Relaxed structures: Pm-3m TiTc(100) on Ccce AuSn4(010)

9 cells of TiTc(100) on 2 of AuSn4(010), with [001] along [101]; the film is strained by −0.3% and −0.5% in the plane and +0.5% along its normal. The learned potential PET-MAD placed the film on the substrate, for up to three pairs of terminations. DFT then relaxed up to 6 Å on each side of the interface, with the rest of the substrate held and the rest of the film rigid, and the same atoms of each slab alone.

The interface (8 Au, 32 Sn, 36 Tc and 36 Ti atoms), relaxed in r2SCAN+rVV10:
112
Lattice="6.5157 6.5326 0 -6.5157 6.5326 0 0 0 35.84" pbc="T T F"
Au -0.003 6.525 6.971
Au -0.003 13.058 6.971
Sn 1.808 1.851 7.412
Sn -4.662 4.696 7.352
Sn -1.818 4.671 7.416
Sn 1.854 4.696 7.352
Sn -1.86 8.356 7.356
Sn 1.807 8.383 7.412
Sn 4.655 8.356 7.356
Sn -1.818 11.204 7.416
Sn 1.076 1.083 10.217
Sn -2.182 2.194 10.248
Sn -4.335 4.349 10.249
Sn 2.18 4.349 10.249
Sn -1.073 5.458 10.218
Sn 5.443 5.458 10.218
Sn 1.076 7.616 10.217
Sn -2.182 8.726 10.248
Au 0 3.266 11.771
Au -3.258 6.533 11.771
Au 3.258 6.533 11.771
Au 0 9.799 11.771
Sn 2.014 4.49 13.541
Sn -1.729 4.88 13.472
Sn -1.194 11.691 13.454
Sn -2.423 8.721 13.624
Sn 1.959 10.272 13.7
Sn 0.201 7.215 13.768
Sn -4.92 6.65 13.908
Sn -0.398 2.097 14.107
Sn 3.42 7.692 14.203
Au 1.994 8.976 16.335
Sn -0.239 11.07 16.413
Au -2.248 8.936 16.456
Sn 2.127 4.535 16.729
Sn -2.378 4.579 16.743
Sn -0.13 6.961 16.7
Sn -4.382 6.78 16.767
Sn -0.122 2.432 16.894
Sn 4.152 6.74 16.876
Tc -0.1 0.131 18.392
Tc 2.143 2.404 18.448
Tc -0.123 4.689 18.392
Tc -0.036 9.14 18.379
Tc 1.848 10.866 18.407
Tc -2.414 2.442 18.467
Tc 4.296 4.412 18.471
Tc -2.246 6.874 18.451
Tc 1.978 6.883 18.457
Ti -0.131 2.412 19.907
Ti -2.287 4.597 19.943
Ti 2.029 4.598 19.946
Ti -4.476 6.756 19.95
Ti -0.13 6.79 19.967
Ti 4.222 6.765 19.966
Ti -2.29 8.932 20.043
Ti 2.054 8.928 20.093
Ti -0.148 11.145 20.069
Tc -0.127 0.248 21.506
Tc -2.285 2.412 21.52
Tc 2.034 2.412 21.501
Tc -4.466 4.599 21.509
Tc -0.126 4.59 21.49
Tc 4.201 4.596 21.52
Tc -2.299 6.764 21.496
Tc 2.043 6.762 21.512
Tc -0.127 8.951 21.534
Ti -0.126 2.418 23.029
Ti -2.294 4.591 23.038
Ti 2.034 4.59 23.042
Ti -4.471 6.769 23.041
Ti -0.13 6.761 23.046
Ti 4.216 6.768 23.05
Ti -2.308 8.942 23.064
Ti 2.049 8.944 23.081
Ti -0.129 11.132 23.073
Tc -0.129 0.236 24.616
Tc -2.301 2.413 24.616
Tc 2.043 2.413 24.616
Tc -4.473 4.591 24.616
Tc -0.129 4.591 24.616
Tc 4.215 4.591 24.616
Tc -2.301 6.769 24.616
Tc 2.043 6.769 24.616
Tc -0.129 8.946 24.616
Ti -0.129 2.414 26.115
Ti -2.301 4.591 26.115
Ti 2.043 4.591 26.115
Ti -4.473 6.769 26.115
Ti -0.129 6.769 26.115
Ti 4.215 6.769 26.115
Ti -2.301 8.946 26.115
Ti 2.043 8.946 26.115
Ti -0.129 11.124 26.115
Tc -0.128 0.235 27.75
Tc -2.3 2.412 27.75
Tc 2.044 2.412 27.75
Tc -4.472 4.59 27.75
Tc -0.128 4.59 27.75
Tc 4.216 4.59 27.75
Tc -2.3 6.767 27.75
Tc 2.044 6.767 27.75
Tc -0.128 8.945 27.75
Ti -0.126 2.409 29.044
Ti -2.298 4.586 29.044
Ti 2.046 4.586 29.044
Ti -4.47 6.764 29.044
Ti -0.126 6.764 29.044
Ti 4.218 6.764 29.044
Ti -2.298 8.941 29.044
Ti 2.046 8.941 29.044
Ti -0.126 11.119 29.044

The strained slab of Pm-3m TiTc(100) alone (36 Tc and 36 Ti atoms), relaxed in r2SCAN+rVV10:
72
Lattice="6.5157 6.5326 0 -6.5157 6.5326 0 0 0 24" pbc="T T F"
Tc 2.534 2.717 6.721
Tc -0.36 4.557 6.749
Tc -4.124 4.903 6.735
Tc 6.204 6.399 6.726
Tc -1.92 2.6 6.752
Tc 4.389 4.542 6.767
Tc -2.202 6.477 6.753
Tc 1.821 6.864 6.775
Tc -0.044 8.548 6.768
Ti 0.009 2.361 8.219
Ti 4.286 6.748 8.234
Ti 2.157 8.913 8.224
Ti 2.128 4.588 8.255
Ti -4.387 6.773 8.254
Ti -2.17 8.888 8.31
Ti -0.001 11.043 8.258
Ti -2.217 4.528 8.415
Ti -0.066 6.688 8.367
Tc -0.046 0.179 9.727
Tc 2.167 2.404 9.744
Tc -2.185 2.363 9.764
Tc -0.032 4.526 9.803
Tc -4.381 4.566 9.762
Tc 4.327 4.567 9.783
Tc -2.223 6.721 9.819
Tc 2.136 6.746 9.775
Tc -0.013 8.892 9.789
Ti -0.023 2.362 11.323
Ti 2.144 4.553 11.333
Ti -4.386 6.734 11.332
Ti 4.317 6.731 11.322
Ti -2.201 8.91 11.344
Ti 2.145 8.904 11.333
Ti -0.026 11.084 11.329
Ti -2.206 4.54 11.376
Ti -0.027 6.729 11.367
Tc -0.028 0.197 12.897
Tc -2.2 2.374 12.897
Tc 2.144 2.374 12.897
Tc -4.372 4.552 12.897
Tc -0.028 4.552 12.897
Tc 4.316 4.552 12.897
Tc -2.2 6.729 12.897
Tc 2.144 6.729 12.897
Tc -0.028 8.907 12.897
Ti -0.028 2.374 14.396
Ti -2.2 4.552 14.396
Ti 2.144 4.552 14.396
Ti -4.372 6.729 14.396
Ti -0.028 6.729 14.396
Ti 4.316 6.729 14.396
Ti -2.2 8.907 14.396
Ti 2.144 8.907 14.396
Ti -0.028 11.085 14.396
Tc -0.027 0.195 16.031
Tc -2.199 2.373 16.031
Tc 2.145 2.373 16.031
Tc -4.371 4.55 16.031
Tc -0.027 4.55 16.031
Tc 4.316 4.55 16.031
Tc -2.199 6.728 16.031
Tc 2.145 6.728 16.031
Tc -0.027 8.905 16.031
Ti -0.025 2.369 17.325
Ti -2.197 4.547 17.325
Ti 2.147 4.547 17.325
Ti -4.369 6.724 17.325
Ti -0.025 6.724 17.325
Ti 4.319 6.724 17.325
Ti -2.197 8.902 17.325
Ti 2.147 8.902 17.325
Ti -0.025 11.079 17.325

The interface (8 Au, 32 Sn, 36 Tc and 36 Ti atoms), relaxed in r2SCAN+rVV10:
112
Lattice="6.5157 6.5326 0 -6.5157 6.5326 0 0 0 35.84" pbc="T T F"
Au -0.003 6.525 6.866
Au -0.003 13.058 6.866
Sn -4.662 4.696 7.247
Sn 1.854 4.696 7.247
Sn 1.808 1.851 7.307
Sn -1.818 4.671 7.311
Sn -1.86 8.356 7.252
Sn 1.807 8.383 7.307
Sn 4.655 8.356 7.252
Sn -1.818 11.204 7.311
Sn 1.076 1.083 10.112
Sn -2.182 2.194 10.143
Sn -4.335 4.349 10.144
Sn 2.18 4.349 10.144
Sn -1.073 5.458 10.113
Sn 5.443 5.458 10.113
Sn 1.076 7.616 10.112
Sn -2.182 8.726 10.143
Au 0 3.266 11.666
Au -3.258 6.533 11.666
Au 3.258 6.533 11.666
Au 0 9.799 11.666
Sn 1.241 1.268 13.343
Sn 1.215 5.188 13.357
Sn 5.147 5.232 13.366
Sn -1.399 7.85 13.38
Sn 1.615 8.156 13.511
Sn 4.722 8.31 13.605
Sn 1.63 11.297 13.613
Sn -1.815 4.812 13.823
Sn 3.165 3.279 14.287
Sn 0.916 1.403 16.42
Sn 0.936 5.552 16.442
Sn 3.134 7.891 16.442
Sn 0.927 10.027 16.448
Sn -3.391 5.629 16.503
Sn 5.202 5.583 16.477
Sn -1.277 7.883 16.492
Au -1.262 3.497 16.739
Au 3.107 3.477 16.935
Ti -5.614 5.673 18.446
Ti 0.927 7.832 18.448
Ti -1.249 1.305 18.478
Ti -3.442 3.479 18.484
Ti 0.891 3.477 18.545
Ti -1.234 5.667 18.494
Ti 3.083 5.687 18.512
Ti -3.432 7.819 18.516
Ti -1.218 10.017 18.532
Tc 0.904 1.3 19.89
Tc -1.272 3.484 19.916
Tc 3.085 3.485 19.926
Tc -3.431 5.656 19.877
Tc 0.908 5.67 19.889
Tc 5.26 5.666 19.888
Tc -1.252 7.84 19.89
Tc 3.083 7.848 19.884
Tc 0.918 10.018 19.883
Ti -1.265 1.309 21.492
Ti -3.439 3.488 21.483
Ti 0.912 3.486 21.507
Ti -5.605 5.663 21.488
Ti -1.264 5.665 21.494
Ti 3.08 5.66 21.502
Ti -3.434 7.844 21.502
Ti 0.91 7.842 21.49
Ti -1.264 10.017 21.504
Tc 0.905 1.311 23.019
Tc -1.269 3.488 23.028
Tc 3.078 3.489 23.04
Tc -3.44 5.666 23.015
Tc 0.905 5.668 23.019
Tc 5.249 5.667 23.021
Tc -1.267 7.843 23.021
Tc 3.075 7.845 23.017
Tc 0.905 10.022 23.017
Ti -1.27 1.314 24.564
Ti -3.442 3.491 24.564
Ti 0.902 3.491 24.564
Ti -5.614 5.669 24.564
Ti -1.27 5.669 24.564
Ti 3.074 5.669 24.564
Ti -3.442 7.846 24.564
Ti 0.902 7.846 24.564
Ti -1.27 10.024 24.564
Tc 0.904 1.315 26.136
Tc -1.267 3.492 26.136
Tc 3.076 3.492 26.136
Tc -3.439 5.67 26.136
Tc 0.905 5.67 26.136
Tc 5.248 5.67 26.136
Tc -1.267 7.848 26.136
Tc 3.076 7.848 26.136
Tc 0.904 10.025 26.136
Ti -1.266 1.316 27.68
Ti -3.438 3.494 27.68
Ti 0.906 3.494 27.68
Ti -5.61 5.671 27.68
Ti -1.266 5.671 27.68
Ti 3.078 5.671 27.68
Ti -3.438 7.849 27.68
Ti 0.906 7.849 27.68
Ti -1.266 10.027 27.68
Tc 0.905 1.32 29.04
Tc -1.267 3.497 29.04
Tc 3.076 3.497 29.04
Tc -3.439 5.675 29.04
Tc 0.905 5.675 29.04
Tc 5.248 5.675 29.04
Tc -1.267 7.852 29.04
Tc 3.076 7.852 29.04
Tc 0.905 10.03 29.04

The strained slab of Pm-3m TiTc(100) alone (36 Tc and 36 Ti atoms), relaxed in r2SCAN+rVV10:
72
Lattice="6.5157 6.5326 0 -6.5157 6.5326 0 0 0 24" pbc="T T F"
Ti -1.281 1.315 6.695
Ti -3.453 3.492 6.695
Ti 0.891 3.492 6.695
Ti -5.624 5.67 6.695
Ti -1.281 5.67 6.695
Ti 3.063 5.67 6.695
Ti -3.453 7.847 6.695
Ti 0.891 7.847 6.695
Ti -1.281 10.025 6.695
Tc 0.89 1.316 8.029
Tc -1.282 3.494 8.029
Tc 3.062 3.494 8.029
Tc -3.454 5.671 8.029
Tc 0.89 5.671 8.029
Tc 5.234 5.671 8.029
Tc -1.282 7.849 8.029
Tc 3.062 7.849 8.029
Tc 0.89 10.026 8.029
Ti -1.282 1.316 9.682
Ti -3.454 3.494 9.682
Ti 0.89 3.494 9.682
Ti -5.626 5.671 9.682
Ti -1.282 5.671 9.682
Ti 3.062 5.671 9.682
Ti -3.454 7.849 9.682
Ti 0.89 7.849 9.682
Ti -1.282 10.026 9.682
Tc 0.889 1.317 11.202
Tc -1.283 3.494 11.202
Tc 3.061 3.494 11.202
Tc -3.455 5.672 11.202
Tc 0.889 5.672 11.202
Tc 5.233 5.672 11.202
Tc -1.283 7.849 11.202
Tc 3.061 7.849 11.202
Tc 0.889 10.027 11.202
Ti -1.283 1.317 12.748
Ti -3.455 3.494 12.748
Ti 0.889 3.494 12.748
Ti -5.627 5.672 12.748
Ti -1.283 5.672 12.748
Ti 3.061 5.672 12.748
Ti -3.455 7.85 12.748
Ti 0.889 7.849 12.748
Ti -1.283 10.027 12.748
Tc 0.891 1.318 14.32
Tc -1.28 3.496 14.32
Tc 3.063 3.496 14.32
Tc -3.452 5.673 14.32
Tc 0.891 5.673 14.32
Tc 5.235 5.673 14.32
Tc -1.281 7.851 14.32
Tc 3.063 7.851 14.32
Tc 0.891 10.028 14.32
Ti -1.279 1.32 15.864
Ti -3.451 3.497 15.864
Ti 0.893 3.497 15.864
Ti -5.623 5.675 15.864
Ti -1.279 5.675 15.864
Ti 3.065 5.675 15.864
Ti -3.451 7.852 15.864
Ti 0.893 7.852 15.864
Ti -1.279 10.03 15.864
Tc 0.891 1.323 17.224
Tc -1.28 3.5 17.224
Tc 3.063 3.5 17.224
Tc -3.452 5.678 17.224
Tc 0.891 5.678 17.224
Tc 5.235 5.678 17.224
Tc -1.28 7.856 17.224
Tc 3.063 7.856 17.224
Tc 0.892 10.033 17.224
